Relaxed point defects in Na4ZnWN4 (I222)

Each is one defect in a periodic cell, named by the atoms that it adds and removes. Nearby atoms may have rearranged, and its site needn't be the most stable one. Unless it was free, the lattice is the bulk crystal's, which may come from another functional.

W in place of one Zn atom (N24Na24W7Zn5, charge +2, atomic moments summing to 1.6 μB), loosely relaxed in r2SCAN:
60
Lattice="-2.666 -8.5347 -4.7234 2.666 -8.5347 4.7234 -10.664 0 0" pbc="T T T"
N -12.03 -9.505 -3.719
N -3.973 -7.554 -3.712
N -6.536 -9.544 -3.635
N -9.453 -7.539 -3.641
Na -2.689 -11.463 -3.069
Na -7.995 -11.444 -3.1
Na -7.984 -5.666 -3.097
Na -2.657 -5.576 -3.069
Na -5.345 -11.411 -2.798
Na -10.673 -11.336 -2.847
Na -10.661 -5.673 -2.829
Na -5.317 -5.735 -2.824
Na -7.993 -8.538 -1.875
Na -2.667 -8.535 -1.613
Na -5.359 -8.586 -1.519
Na -10.633 -8.484 -1.539
N -6.835 -12.424 -1.081
N -1.48 -12.367 -1.088
N -3.874 -10.394 -1.07
N -9.184 -10.348 -1.082
N -6.808 -6.729 -1.061
N -1.464 -6.677 -1.085
N -9.173 -4.688 -1.097
N -3.845 -4.672 -1.077
W -0.004 -17.06 0.001
W -8 -11.382 -0.011
Zn -5.335 -11.438 -0.001
W -2.664 -11.383 0.006
Zn -0.002 -11.346 -0.002
W -7.997 -5.687 -0.004
Zn -5.333 -5.693 -0.002
W -2.664 -5.686 0.001
Zn -0.001 -5.657 -0.001
Zn -5.334 -0.022 -0.001
W -2.778 -0.001 0.002
N -9.187 -12.368 1.082
N -3.832 -12.424 1.076
N -6.795 -10.391 1.067
N -1.485 -10.344 1.077
N -9.201 -6.674 1.083
N -3.857 -6.727 1.057
N -6.819 -4.671 1.075
N -1.493 -4.686 1.096
Na -5.314 -8.579 1.514
Na -0.049 -8.468 1.525
Na -8.014 -8.541 1.622
Na -2.681 -8.54 1.877
Na -5.322 -11.411 2.794
Na 0.006 -11.334 2.839
Na -5.349 -5.736 2.822
Na -0.006 -5.672 2.827
Na -7.978 -11.467 3.065
Na -2.671 -11.446 3.094
Na -2.682 -5.667 3.095
Na -8.009 -5.577 3.068
N -4.129 -9.548 3.632
N -1.213 -7.542 3.638
N 1.366 -9.511 3.719
N -6.696 -7.556 3.715
W -5.217 -8.535 4.717

W in place of one Zn atom (N24Na24W7Zn5, charge +3, atomic moments summing to 0.8 μB), loosely relaxed in r2SCAN:
60
Lattice="-2.666 -8.5347 -4.7234 2.666 -8.5347 4.7234 -10.664 0 0" pbc="T T T"
W -5.43 -8.534 -4.723
N -12.018 -9.48 -3.751
N -3.989 -7.568 -3.747
N -9.462 -7.545 -3.656
N -6.523 -9.539 -3.65
Na -2.683 -11.48 -3.057
Na -8.004 -5.649 -3.095
Na -2.665 -5.54 -3.063
Na -10.662 -11.355 -2.827
Na -5.342 -11.418 -2.794
Na -10.667 -5.66 -2.833
Na -5.331 -5.718 -2.792
Na -7.995 -8.541 -1.883
Na -5.352 -2.938 -1.622
Na -5.395 -8.626 -1.476
Na -10.607 -8.452 -1.505
Na -2.67 -8.536 -1.515
N -6.832 -12.431 -1.083
N -1.478 -12.354 -1.081
N -3.881 -10.401 -1.075
N -9.177 -10.344 -1.086
N -6.818 -6.741 -1.057
N -1.458 -6.67 -1.098
N -9.174 -4.685 -1.097
N -3.847 -4.682 -1.07
W -0.006 -17.058 0.003
Zn -5.334 -11.457 -0.001
W -7.989 -11.382 -0.015
W -2.674 -11.381 0.01
Zn -0.003 -11.324 -0.002
W -8.008 -5.688 -0.002
Zn -5.332 -5.72 -0.002
W -2.654 -5.688 0
Zn -10.664 -5.644 -0.002
Zn -5.331 -0.02 0
N -9.188 -12.354 1.076
N -3.833 -12.43 1.078
N -6.788 -10.398 1.072
N -1.492 -10.338 1.081
N -9.206 -6.668 1.097
N -3.846 -6.739 1.054
N -6.816 -4.681 1.068
N -1.49 -4.683 1.095
Na -5.288 -8.616 1.473
Na -8.018 -8.547 1.526
Na -0.083 -8.43 1.481
Na -5.314 -2.934 1.618
Na -2.684 -8.544 1.889
Na -5.322 -11.418 2.791
Na -0.006 -11.353 2.818
Na -5.335 -5.72 2.791
Na 0.002 -5.658 2.83
Na -7.983 -11.486 3.054
Na -2.661 -5.651 3.093
Na -8 -5.542 3.061
N -4.138 -9.543 3.65
N 1.353 -9.487 3.75
N -6.684 -7.572 3.749
N -1.2 -7.549 3.651
W -5.23 -8.534 4.717

W in place of one Zn atom (N24Na24W7Zn5, charge +1, atomic moments summing to 0.8 μB), loosely relaxed in r2SCAN:
60
Lattice="-2.666 -8.5347 -4.7234 2.666 -8.5347 4.7234 -10.664 0 0" pbc="T T T"
W -5.448 -8.534 -4.718
N -12.031 -9.513 -3.703
N -3.969 -7.543 -3.699
N -6.543 -9.553 -3.628
N -9.446 -7.534 -3.635
Na -8.014 -11.426 -3.101
Na -2.696 -11.43 -3.083
Na -7.972 -5.689 -3.107
Na -2.653 -5.601 -3.079
Na -10.68 -11.302 -2.876
Na -5.349 -11.401 -2.807
Na -5.315 -5.756 -2.846
Na -10.659 -5.683 -2.838
Na -7.994 -8.541 -1.891
Na -2.668 -8.54 -1.665
Na -5.349 -8.572 -1.56
Na -10.647 -8.505 -1.587
N -6.838 -12.42 -1.083
N -1.481 -12.371 -1.095
N -9.185 -10.351 -1.069
N -3.876 -10.393 -1.064
N -6.809 -6.728 -1.052
N -1.463 -6.684 -1.081
N -9.174 -4.688 -1.102
N -3.84 -4.669 -1.079
W -10.661 -17.055 -0.001
W -8.002 -11.387 -0.003
Zn -5.335 -11.436 0
W -2.663 -11.387 0.001
Zn -0.002 -11.358 -0.001
W -8.002 -5.685 -0.002
Zn -5.333 -5.685 -0.003
W -2.66 -5.684 -0.002
Zn -0.002 -5.664 -0.002
Zn -5.335 -0.026 -0.001
N -3.857 -6.727 1.044
N -9.186 -12.37 1.093
N -3.83 -12.421 1.08
N -6.793 -10.389 1.063
N -1.484 -10.348 1.068
N -9.203 -6.681 1.077
N -6.826 -4.668 1.074
N -1.492 -4.687 1.1
Na -5.327 -8.564 1.561
Na -0.034 -8.492 1.571
Na -8.009 -8.54 1.669
Na -2.681 -8.54 1.892
Na -5.318 -11.4 2.806
Na -5.352 -5.758 2.843
Na -0.007 -5.683 2.835
Na 0.014 -11.301 2.872
Na -7.968 -11.43 3.083
Na -2.653 -11.427 3.098
Na -2.698 -5.691 3.101
Na -8.013 -5.602 3.075
N -4.122 -9.556 3.625
N -1.22 -7.537 3.632
N 1.368 -9.514 3.711
N -6.699 -7.539 3.694
W -5.215 -8.533 4.713

Zn in place of one Na atom (N64Na63W16Zn17, charge +1), loosely relaxed in r2SCAN:
160
Lattice="-10.664 0 9.4468 10.664 0 9.4468 0 11.3796 9.4468" pbc="T T T"
Na -2.664 0.062 3.272
N 0.952 1.575 3.566
W -0.08 2.731 4.681
Zn 2.681 2.838 4.795
N 1.173 3.742 5.713
N -1.26 1.836 5.83
N 4.141 1.803 5.823
Na -2.695 0.017 6.404
Na -0.002 5.622 6.593
Na -5.354 0.006 6.659
Na 2.66 2.829 7.604
Na -2.703 2.853 7.589
Na -0.03 2.801 7.839
Na -0.013 8.488 7.82
Na -5.348 2.842 7.875
Na 5.339 2.846 7.891
N -3.872 1.004 8.405
N 1.483 0.993 8.378
N -1.482 4.672 8.384
N 3.851 4.672 8.375
N 1.475 6.688 8.359
N 6.864 1.047 8.488
W 2.667 5.69 9.449
W -8.011 0.022 9.543
Zn 5.333 0.017 9.488
Zn -5.33 5.691 9.479
W -2.662 5.692 9.468
Zn 0.001 5.678 9.453
Zn 5.333 5.691 9.463
N -1.483 1.009 10.545
N 1.486 4.684 10.537
N 6.813 4.669 10.524
N -1.469 6.708 10.541
N 3.853 6.709 10.524
N -6.81 1.048 10.551
N 3.845 1.019 10.559
N -3.848 4.688 10.554
N 9.241 0.902 10.692
N 1.422 10.472 10.695
Na 0.048 8.511 11.009
Na -5.352 2.879 11.064
Na -0.011 2.852 11.055
Na 5.297 2.874 11.083
Na -2.676 2.842 11.349
Na 7.958 2.799 11.344
Na -8.052 2.817 11.39
Na 2.645 2.843 11.375
Na -2.622 8.556 11.376
Na 2.705 8.576 11.35
Zn 0.001 11.373 12.098
Na 5.328 0.001 12.299
Na -5.337 5.693 12.325
Na 0.01 5.704 12.305
Na 5.332 5.688 12.305
Na 2.665 0.005 12.618
Na -8.005 5.673 12.564
Na -2.661 5.7 12.562
Na 2.671 5.704 12.565
Na 7.994 5.668 12.564
Na 2.665 11.32 12.725
N -0.958 9.796 13.019
N -4.16 1.839 13.098
N 1.163 1.841 13.111
N 6.473 1.85 13.106
N -6.551 3.832 13.119
N 9.445 3.804 13.078
N -1.206 3.875 13.11
N 4.114 3.872 13.13
N -4.111 7.547 13.114
N 6.551 7.506 13.126
N 1.222 7.569 13.081
N 4.191 9.529 13.108
W 0.08 8.639 14.132
W -5.341 2.83 14.187
Zn -2.68 2.85 14.178
Zn 2.636 2.847 14.196
W 5.295 2.849 14.2
W -0.022 2.855 14.185
Zn 7.939 2.876 14.192
Zn -7.981 8.528 14.179
W -5.319 8.547 14.186
Zn 2.727 8.502 14.196
W 5.371 8.527 14.199
Zn 8.029 8.528 14.193
Zn -2.673 8.55 14.222
N -1.175 7.628 15.157
N -1.204 1.837 15.267
N 4.113 1.824 15.276
N -4.171 3.846 15.263
N 1.163 3.869 15.265
N 6.49 3.859 15.278
N -6.49 7.528 15.259
N 4.177 7.517 15.279
N 9.503 7.503 15.263
N 1.26 9.534 15.281
N 6.553 9.549 15.276
N -4.138 9.577 15.264
Na -2.657 0.005 15.84
Na -7.998 5.674 15.75
Na -2.67 5.707 15.752
Na 2.689 5.665 15.786
Na 7.98 5.707 15.8
Na 2.695 11.356 15.856
Na 0 -0.001 16.035
Na 0.003 5.749 16.04
Na -0.002 11.371 16.016
Na -5.336 5.687 16.102
Na 5.333 5.689 16.111
Na 5.353 11.37 16.101
Na 2.663 2.845 17.026
Na -2.667 2.863 16.994
Na -7.991 8.511 16.999
Na -2.66 8.542 17.033
Na 2.704 8.515 17.04
Na 8.008 8.526 17.023
Na 0.02 2.886 17.273
Na -5.332 8.535 17.336
Na 5.352 8.54 17.323
Na 0.029 8.568 17.294
N -1.475 4.686 17.806
N 3.853 4.671 17.84
N -3.847 6.706 17.821
N 1.483 6.698 17.826
N 6.816 6.707 17.844
N -1.486 10.376 17.826
N 1.484 1.014 17.871
N -6.863 10.33 17.939
N 3.872 10.371 17.854
N 9.18 10.358 17.868
W -2.664 5.687 18.896
Zn 0.002 5.693 18.896
W 2.665 5.681 18.912
Zn -5.334 11.367 18.935
W -2.668 11.376 18.922
Zn -0.002 11.375 18.892
W 2.668 11.378 18.925
W 8.011 11.353 18.985
N 1.472 4.662 19.983
N -1.481 6.692 19.982
N 3.848 6.688 20
N 6.808 10.332 19.995
N -3.847 10.361 20.006
N 1.483 10.366 19.995
Na -0.047 2.852 20.454
Na -5.296 8.507 20.531
Na 0.017 8.521 20.512
Na 5.344 8.512 20.508
Na -2.642 8.535 20.816
Na 2.677 8.533 20.798
Na -0.009 5.668 21.745
Na -5.33 11.378 21.743
Na 0.005 11.376 21.727
Na -2.659 11.374 22.057
N 4.162 9.541 22.548
N 1.209 7.499 22.559
N -1.159 9.534 22.559
W 0.025 8.518 23.633
N 1.205 9.537 24.716
Na 2.653 11.37 25.292
Zn 0 11.374 28.308

One interstitial Zn atom (N64Na64W16Zn17, charge +2), loosely relaxed in r2SCAN:
161
Lattice="-10.664 0 9.4468 10.664 0 9.4468 0 11.3796 9.4468" pbc="T T T"
Na -0.01 0.027 2.838
Na -2.67 0.037 3.103
Na 2.662 0.018 3.111
N 1.185 1.843 3.67
Zn -2.668 2.833 4.74
W -0.004 2.84 4.76
Zn 2.647 2.829 4.787
N -1.195 1.812 5.815
N 4.131 1.796 5.853
N 1.177 3.832 5.866
Na -0.016 5.664 6.653
Na -2.687 2.812 7.552
Na 2.642 2.836 7.629
Na -5.404 2.726 7.819
Na -0.033 2.761 7.88
Na 5.297 2.814 7.878
Na -0.009 8.522 7.887
N -3.85 0.966 8.324
N 6.818 1.051 8.347
N 1.493 0.948 8.363
N 1.503 6.678 8.388
N -1.492 4.61 8.486
N 3.867 4.633 8.505
W -7.989 0.021 9.433
Zn -5.328 0.009 9.431
W 8.004 0.052 9.449
W -2.644 5.736 9.439
Zn 5.345 0.151 9.46
Zn 0.025 5.684 9.474
W 2.671 5.685 9.513
Zn 5.347 5.725 9.647
N -1.483 6.811 10.435
N -1.491 1.033 10.501
N 3.833 1.046 10.548
N -6.797 1.06 10.485
N 9.202 1.073 10.501
N 1.492 10.406 10.531
N 1.463 4.695 10.584
N 6.841 4.72 10.611
N -3.919 4.855 10.611
N 3.841 6.716 10.598
Na -0.027 8.611 11.042
Na -0.018 2.847 11.069
Na 5.31 2.906 11.071
Na -5.393 2.976 11.115
Na -2.703 2.867 11.333
Na -2.743 8.617 11.258
Na 2.643 8.559 11.345
Na -8.025 2.812 11.382
Na 2.654 2.867 11.386
Na 7.992 2.861 11.373
Zn -5.037 6.345 11.411
Na -5.342 0.028 12.242
Na -0.04 0.031 12.3
Na 5.293 0.073 12.329
Na 0.048 5.68 12.301
Na 5.339 5.707 12.36
Na 2.614 0.029 12.597
Na -7.933 5.667 12.564
Na -2.564 5.725 12.602
Na 2.68 5.724 12.619
Na 8.025 5.717 12.61
N -4.297 7.436 12.87
N -4.135 1.808 13.146
N 1.166 1.848 13.123
N 6.518 1.853 13.09
N -6.515 3.815 13.133
N -1.204 3.868 13.087
N 9.481 3.873 13.142
N 1.173 7.548 13.067
N 6.508 7.533 13.11
N -1.21 9.553 13.08
N 4.135 9.582 13.084
N 4.147 3.897 13.153
Na -5.317 5.608 13.963
W -5.382 8.519 14.051
Zn -2.651 8.557 14.133
W -5.348 2.784 14.216
W 5.329 2.832 14.189
Zn -2.676 2.871 14.174
W -0.014 2.872 14.189
Zn 2.656 2.866 14.189
Zn -8.039 8.51 14.2
W -0.016 8.526 14.155
Zn 7.988 8.538 14.182
Zn 2.652 8.561 14.155
W 5.319 8.568 14.161
N -4.15 9.493 15.103
N 4.13 1.794 15.226
N -6.455 7.419 15.153
N -1.229 7.484 15.195
N 4.118 7.557 15.233
N 6.509 9.561 15.249
N -1.204 1.875 15.276
N 6.519 3.803 15.299
N -4.22 3.925 15.258
N 1.175 3.891 15.256
N 9.467 7.493 15.261
N 1.155 9.517 15.259
Na 5.334 5.694 15.733
Na 2.621 0.014 15.775
Na -2.708 0.053 15.76
Na 8.018 5.638 15.76
Na -8.054 5.681 15.836
Na 2.656 5.711 15.775
Na -2.672 11.37 15.751
Na 2.64 11.366 15.782
Na -2.624 5.655 15.87
Na -5.35 11.337 16.021
Na 0.004 5.699 16.092
Na 5.308 11.34 16.109
Na -0.014 11.355 16.073
Na -5.34 5.688 16.475
Na -2.683 2.886 17.023
Na 2.619 2.851 16.984
Na -8.013 8.546 17.047
Na -2.649 8.519 16.971
Na 2.67 8.56 16.979
Na 8.016 8.562 16.973
Na 5.351 8.503 17.224
Na -0.046 2.813 17.315
Na 0.007 8.538 17.305
Na -5.299 8.581 17.285
N 6.869 6.662 17.687
N 1.481 1.012 17.797
N 3.814 4.674 17.762
N -1.476 10.331 17.831
N -6.805 10.369 17.804
N 9.173 10.372 17.848
N -1.471 4.707 17.862
N 1.513 6.728 17.86
N -3.839 6.759 17.92
N 3.894 10.299 17.941
Zn 5.378 5.59 18.478
Zn 0.007 0.024 18.898
Zn 0.018 5.721 18.933
W 2.7 5.717 18.9
W -2.664 11.368 18.884
Zn 0 11.373 18.907
W 2.67 11.357 18.935
W -2.645 5.72 18.959
N 3.947 6.761 19.938
N 1.549 4.708 19.983
N -1.44 6.714 20.026
N -3.854 10.38 19.977
N 1.478 10.377 20.028
N 6.799 10.489 20.011
Na 4.968 9.034 20.193
Na -0.013 2.891 20.521
Na -5.365 8.574 20.492
Na -0.087 8.616 20.528
Na -2.715 8.518 20.787
Na 2.527 8.459 20.827
Na 0.015 5.689 21.769
Na -2.688 11.355 22.015
N 4.073 9.569 22.546
N 1.183 7.496 22.567
N -1.185 9.544 22.576
W -0.009 8.51 23.646
N 1.185 9.509 24.738
Na -0.036 11.363 25.508

One interstitial Na atom (N64Na65W16Zn16, charge +1), relaxed in r2SCAN:
161
Lattice="-10.664 0 9.4468 10.664 0 9.4468 0 11.3796 9.4468" pbc="T T T"
Na 2.678 0.018 3.112
Na -2.603 0.089 3.164
N 1.185 1.83 3.644
W 0 2.844 4.723
Zn 2.666 2.84 4.723
N -1.188 1.834 5.801
N 4.146 1.833 5.804
N 1.187 3.855 5.802
Na -2.673 -0.001 6.332
Na 2.647 0.022 6.335
Na -5.343 0.006 6.63
Na 0.035 5.7 6.608
Na 2.667 2.845 7.547
Na -2.654 2.833 7.551
Na 0.013 2.836 7.85
Na 5.326 2.848 7.848
Na -5.327 2.855 7.842
Na 0.052 8.55 7.775
N -3.853 1.031 8.365
N 1.494 1.017 8.379
N 6.792 1.012 8.395
N -1.46 4.668 8.4
N 3.839 4.673 8.377
N 1.466 6.707 8.37
Zn -5.337 0.013 9.437
W -2.666 0.022 9.443
W 7.998 0.014 9.445
W -2.666 5.669 9.448
Zn 5.327 5.675 9.449
Zn 0.004 11.351 9.436
Zn 0.005 0.015 9.455
Zn 0.004 5.707 9.454
W 2.658 5.694 9.45
N -6.827 1.016 10.511
N -1.48 1.029 10.525
N 3.869 0.992 10.541
N 9.205 1.013 10.495
N -3.874 4.673 10.499
N 1.465 4.697 10.541
N 6.81 4.659 10.527
N 3.845 6.705 10.518
N -1.548 6.763 10.537
N 1.466 10.357 10.522
Na -5.349 2.84 11.045
Na 0 2.847 11.052
Na 5.332 2.841 11.058
Na 0.058 8.511 11.117
Na -7.997 2.845 11.348
Na -2.679 2.832 11.335
Na 2.666 2.847 11.34
Na 8.013 2.856 11.336
Na 2.674 8.535 11.34
Na -2.659 8.534 11.836
Na 0.013 0.008 12.267
Na -5.361 5.702 12.296
Na -0.02 5.689 12.302
Na 5.323 5.677 12.259
Na 0.029 11.364 12.285
Na -2.728 5.608 12.62
Na -8.014 5.672 12.566
Na 2.656 5.694 12.577
Na 7.998 5.698 12.554
N 6.492 7.54 12.984
N 4.111 9.541 13.043
N -4.147 1.83 13.091
N 1.188 1.83 13.097
N 6.522 1.839 13.089
N -1.189 3.849 13.085
N -6.519 3.855 13.092
N 4.145 3.86 13.098
N 9.478 3.856 13.09
N 1.154 7.537 13.118
N -4.143 7.459 13.238
N -1.191 9.616 13.244
W 5.324 8.55 14.098
W -5.332 2.842 14.17
Zn -2.665 2.843 14.168
W 0 2.843 14.17
Zn 2.666 2.844 14.172
W 5.332 2.846 14.172
Zn 7.996 2.85 14.17
Zn -7.999 8.532 14.17
W -5.339 8.52 14.242
W 0.004 8.548 14.241
Zn 2.664 8.54 14.172
Zn -2.667 8.531 14.436
N 9.476 7.449 15.094
N 6.518 9.613 15.1
N 4.147 1.831 15.247
N -4.143 3.854 15.247
N 1.184 3.859 15.247
N 4.175 7.536 15.22
N -1.189 1.834 15.251
N 6.521 3.855 15.255
N -6.552 7.526 15.293
N 1.217 9.538 15.299
N -1.164 7.534 15.351
N -4.17 9.528 15.356
Na -2.729 0.08 15.726
Na 8.059 5.606 15.733
Na -7.975 5.664 15.778
Na -2.66 5.688 15.795
Na 2.675 5.694 15.763
Na 5.347 5.695 16.04
Na -5.319 5.694 16.06
Na 0.01 5.681 16.091
Na -0.011 11.374 16.065
Na 5.3 11.369 16.057
Na 8.001 8.533 16.491
Na -2.672 2.846 16.999
Na 2.667 2.845 17.01
Na -7.99 8.527 16.999
Na 2.657 8.535 17.002
Na -2.668 8.537 17.164
Na 5.28 8.521 17.216
Na -0.002 2.833 17.285
Na -5.346 8.523 17.336
Na 0.013 8.544 17.334
N 1.463 0.987 17.796
N -1.479 4.654 17.82
N 3.868 4.7 17.802
N -3.859 6.684 17.829
N 1.486 6.707 17.826
N 6.88 6.76 17.802
N 9.115 10.302 17.8
N -6.819 10.36 17.818
N -1.471 10.383 17.827
N 3.865 10.359 17.817
W -2.666 5.665 18.895
Zn 0.005 5.675 18.895
W 2.675 5.696 18.893
Zn 5.328 5.715 18.891
Na 7.991 8.531 18.887
W -8.007 11.371 18.887
W 2.675 11.375 18.899
Zn 5.328 11.355 18.902
N 1.495 4.672 19.965
N -1.473 6.686 19.959
N 3.866 6.708 19.976
N 6.88 10.303 19.984
N -3.861 10.381 19.951
N 1.488 10.365 19.969
Na 0.015 2.843 20.493
Na -5.343 8.539 20.454
Na 0.013 8.527 20.456
Na -2.664 8.536 20.619
Na 5.283 8.549 20.575
Na 2.658 8.531 20.784
Na -0.01 5.694 21.722
Na -5.325 11.371 21.714
Na 5.359 11.375 21.75
Na -2.664 11.377 21.993
Na 2.687 11.377 22.02
N -1.164 9.533 22.435
N 1.218 7.531 22.488
N 4.176 9.537 22.569
Zn -2.669 8.539 23.345
W 0.005 8.517 23.545
N 1.153 9.528 24.671
Na 2.649 11.376 25.207
Na -0.02 11.371 25.479

One Na vacancy (N64Na63W16Zn16, charge -1), relaxed in r2SCAN:
159
Lattice="-10.664 0 9.4468 10.664 0 9.4468 0 11.3796 9.4468" pbc="T T T"
Na -0.033 0.09 2.824
Na -2.663 0 3.132
N 1.19 1.727 3.879
Zn -2.669 2.835 4.834
Zn 2.669 2.809 4.832
W -0.001 2.822 4.871
N 4.183 1.835 5.886
N 1.205 3.81 5.949
N -1.203 1.834 5.951
Na 2.652 0.019 6.361
Na -0.008 5.656 6.649
Na -2.72 2.84 7.661
Na 2.727 2.804 7.659
Na -5.485 2.758 7.876
Na 0.009 2.832 7.943
Na 5.492 2.896 7.872
Na -0.003 8.508 7.869
N -3.874 0.976 8.416
N 1.485 0.983 8.432
N 6.845 0.988 8.363
N -1.487 4.668 8.431
N 3.875 4.672 8.414
N 1.487 6.694 8.408
Zn -5.346 5.663 9.474
W -2.679 5.681 9.499
Zn -0.002 5.686 9.493
W 2.676 5.679 9.484
Zn 5.344 5.661 9.509
Zn -0.001 11.264 9.484
N 9.199 1.004 10.501
N 1.484 4.662 10.55
N -6.851 0.991 10.608
N -1.486 0.986 10.555
N 3.877 0.981 10.564
N -3.877 4.67 10.566
N 6.849 4.656 10.609
N -1.49 6.692 10.579
N 3.856 6.679 10.578
N 1.473 10.321 10.586
Na 5.51 2.746 11.111
Na -0.004 2.829 11.057
Na -5.515 2.905 11.111
Na -0.007 8.518 11.113
Na -2.736 2.8 11.331
Na 2.734 2.85 11.327
Na -8.347 2.703 11.441
Na 8.347 2.946 11.443
Na -2.669 8.53 11.384
Na 2.66 8.495 11.389
Na 5.353 5.65 12.317
Na -5.341 5.676 12.33
Na 0.008 5.664 12.339
Na -2.666 0.005 12.626
Na -8.005 5.644 12.579
Na 2.661 5.637 12.618
Na -2.671 5.661 12.614
Na 8.035 5.715 12.655
Na 2.623 11.306 12.654
N 1.2 1.834 13.045
N -1.201 3.819 13.046
N -4.185 1.832 13.103
N 4.183 3.816 13.103
N -4.146 7.51 13.129
N 1.187 7.514 13.126
N 6.515 7.502 13.13
N 4.145 9.526 13.132
N -1.178 9.554 13.145
N 6.554 1.79 13.175
N -6.555 3.859 13.176
N 9.474 3.919 13.327
Zn -2.668 2.813 14.146
W -0.001 2.825 14.124
W -5.332 2.849 14.217
Zn 2.667 2.834 14.151
W 5.331 2.8 14.218
Zn -8.004 8.511 14.212
W -5.333 8.515 14.212
Zn -2.661 8.519 14.211
W 0.004 8.519 14.214
Zn 2.665 8.514 14.212
W 5.331 8.515 14.207
Zn 7.998 8.511 14.205
N -1.192 1.734 15.115
N 1.191 3.914 15.116
N 4.111 1.789 15.26
N 6.481 3.814 15.334
N -4.111 3.861 15.258
N -6.518 7.504 15.293
N -1.179 7.485 15.28
N 4.148 7.504 15.288
N 9.472 7.505 15.299
N -4.147 9.522 15.295
N 1.189 9.519 15.302
N 6.518 9.527 15.283
Na 8.009 5.625 15.809
Na -7.994 5.654 15.806
Na -2.662 5.654 15.843
Na 2.64 5.708 15.773
Na -2.672 11.369 15.814
Na 0.027 0.073 16.137
Na -0.024 5.579 16.142
Na -5.328 5.674 16.108
Na 5.316 5.66 16.109
Na -5.34 11.354 16.105
Na 0.004 11.367 16.103
Na 5.35 11.376 16.101
Na -2.357 2.726 16.978
Na 2.352 2.927 16.986
Na -8.001 8.526 17.035
Na -2.666 8.502 17.037
Na 2.665 8.529 17.034
Na 7.997 8.497 17.028
Na -5.334 8.518 17.341
Na -0.002 8.515 17.316
Na 5.334 8.523 17.326
N 3.82 4.662 17.813
N 1.476 6.707 17.842
N 9.186 10.318 17.84
N 1.466 0.992 17.908
N -1.467 4.654 17.909
N -3.852 6.675 17.872
N 6.805 6.689 17.856
N -1.488 10.332 17.862
N 3.857 10.343 17.853
N -6.813 10.353 17.871
Na -0.001 2.819 18.888
W 2.658 5.668 18.91
Zn -0.001 5.758 18.935
W -2.678 11.348 18.935
Zn 0 11.346 18.945
W 2.678 11.348 18.946
Zn 5.344 11.369 18.916
W 8.005 11.359 18.908
W -2.658 5.672 18.963
W -8.008 11.354 18.962
Zn -5.345 11.37 18.954
N 1.464 4.642 19.95
N -1.475 6.702 20.036
N 3.846 6.664 20.011
N -3.86 10.347 20.026
N 1.49 10.336 20.026
N 6.814 10.365 20.008
Na -5.341 8.519 20.534
Na 5.324 8.521 20.525
Na -0.005 8.517 20.557
Na -2.671 8.524 20.829
Na 2.659 8.495 20.838
Na 0.029 5.56 21.726
Na -5.355 11.378 21.762
Na -0.011 11.367 21.787
Na 5.337 11.358 21.772
Na 2.67 11.374 22.062
N 1.177 7.473 22.593
N -1.188 9.511 22.57
N 4.143 9.524 22.579
W -0.006 8.507 23.659
N 1.177 9.542 24.727
Na -2.633 11.319 25.223
Na 2.662 11.373 25.29
